Relaxed crystal structures

Tb2Ni2O7 (Fd-3m), relaxed in r2SCAN:
{"group": "Fd-3m", "origin": 2, "cell": {"a": 9.844}, "sites": [["Tb", "16c", 0, 0, 0], ["Ni", "16d", 0.5, 0.5, 0.5], ["O", "8a", 0.125, 0.125, 0.125], ["O", "48f", 0.4221, 0.125, 0.125]]}

Y2Co2O7 (Fd-3m), relaxed in r2SCAN:
{"group": "Fd-3m", "origin": 2, "cell": {"a": 9.812}, "sites": [["Y", "16c", 0, 0, 0], ["Co", "16d", 0.5, 0.5, 0.5], ["O", "8a", 0.125, 0.125, 0.125], ["O", "48f", 0.4231, 0.125, 0.125]]}

Nd2Mn2O7 (Fd-3m), relaxed in r2SCAN:
{"group": "Fd-3m", "origin": 2, "cell": {"a": 10.151}, "sites": [["Nd", "16c", 0, 0, 0], ["Mn", "16d", 0.5, 0.5, 0.5], ["O", "8a", 0.125, 0.125, 0.125], ["O", "48f", 0.4272, 0.125, 0.125]]}

Ni2In2O7 (Fd-3m), relaxed in B3LYP:
{"group": "Fd-3m", "origin": 2, "cell": {"a": 9.657}, "sites": [["In", "16c", 0, 0, 0], ["Ni", "16d", 0.5, 0.5, 0.5], ["O", "8a", 0.125, 0.125, 0.125], ["O", "48f", 0.4201, 0.125, 0.125]]}

Y2Ni2O7 (Fd-3m), relaxed in B3LYP:
{"group": "Fd-3m", "origin": 2, "cell": {"a": 9.865}, "sites": [["Y", "16c", 0, 0, 0], ["Ni", "16d", 0.5, 0.5, 0.5], ["O", "8a", 0.125, 0.125, 0.125], ["O", "48f", 0.4219, 0.125, 0.125]]}
